Relaxed surfaces of SiMg2 (Fm-3m)

Miller indices refer to the conventional cell with roughly a = 6.3 Å. A slab's termination, or an adsorbate's site, needn't be the most stable one. Unless it was free, the lattice is the bulk crystal's, which may come from another functional.

A (111) slab (8 Mg and 4 Si atoms), relaxed in r2SCAN:
12
Lattice="4.4814 0 0 -2.2407 3.881 0 0 0 27.1268" pbc="T T F"
Mg 2.241 1.294 7.356
Si 0 0 8.029
Mg 0 2.587 9.014
Mg 0 0 10.812
Si 0 2.587 11.737
Mg 2.241 1.294 12.648
Mg 0 2.587 14.479
Si 2.241 1.294 15.389
Mg 0 0 16.315
Mg 2.241 1.294 18.113
Si 0 0 19.098
Mg 0 2.587 19.77

A (110) slab (28 Mg and 14 Si atoms), relaxed in r2SCAN:
42
Lattice="4.4814 0 0 0 12.6754 0 0 0 30.005" pbc="T T F"
Si 0 12.67 7.136
Mg 2.241 1.467 7.273
Mg 2.241 11.204 7.288
Mg 0 1.516 9.385
Si 2.241 3.174 9.359
Si 2.241 9.505 9.384
Mg 0 11.161 9.396
Mg 0 4.561 9.528
Mg 0 8.118 9.542
Mg 2.241 1.589 11.626
Mg 2.241 4.737 11.627
Si 0 6.336 11.574
Mg 2.241 7.93 11.642
Mg 2.241 11.098 11.641
Si 0 0.002 11.684
Mg 0 1.577 13.882
Si 2.241 3.179 13.873
Mg 0 4.74 13.876
Mg 0 7.936 13.884
Si 2.241 9.498 13.9
Mg 0 11.101 13.888
Mg 2.241 1.592 16.123
Mg 2.241 4.743 16.117
Si 0 6.346 16.105
Mg 2.241 7.909 16.121
Mg 2.241 11.104 16.129
Si 0 12.666 16.132
Si 2.241 3.166 18.321
Mg 0 1.58 18.379
Mg 0 4.746 18.364
Mg 0 7.914 18.363
Si 2.241 9.508 18.431
Mg 0 11.107 18.378
Mg 2.241 7.727 20.463
Mg 2.241 11.283 20.477
Mg 2.241 1.653 20.62
Mg 2.241 4.683 20.609
Si 0 6.339 20.621
Si 0 12.671 20.646
Mg 0 1.702 22.732
Mg 0 4.641 22.717
Si 2.241 3.174 22.869

A (331) slab (20 Mg and 10 Si atoms), relaxed in r2SCAN:
30
Lattice="4.4814 0 0 2.2407 9.7671 0 0 0 28.1327" pbc="T T F"
Mg 2.241 1.521 7.293
Si 4.481 0.036 7.484
Mg 4.481 8.437 7.931
Mg 4.481 5.005 8.802
Si 2.241 3.612 8.966
Mg 4.481 2.003 9.355
Mg 2.241 8.783 10.028
Si 4.481 7.196 10.362
Mg 2.241 5.676 10.798
Mg 2.241 2.573 11.516
Si 4.481 1.021 11.911
Mg 4.481 9.263 12.241
Mg 4.481 6.158 12.972
Si 2.241 4.639 13.35
Mg 4.481 3.074 13.704
Mg 4.481 0.011 14.429
Si 4.481 8.213 14.783
Mg 2.241 6.693 15.161
Mg 2.241 3.588 15.892
Si 4.481 2.063 16.222
Mg 2.241 0.511 16.617
Mg 4.481 7.176 17.334
Si 2.241 5.655 17.771
Mg 4.481 4.069 18.105
Mg 4.481 1.081 18.778
Si 4.481 9.24 19.166
Mg 2.241 7.846 19.331
Mg 2.241 4.414 20.202
Si 4.481 3.048 20.649
Mg 2.241 1.563 20.84
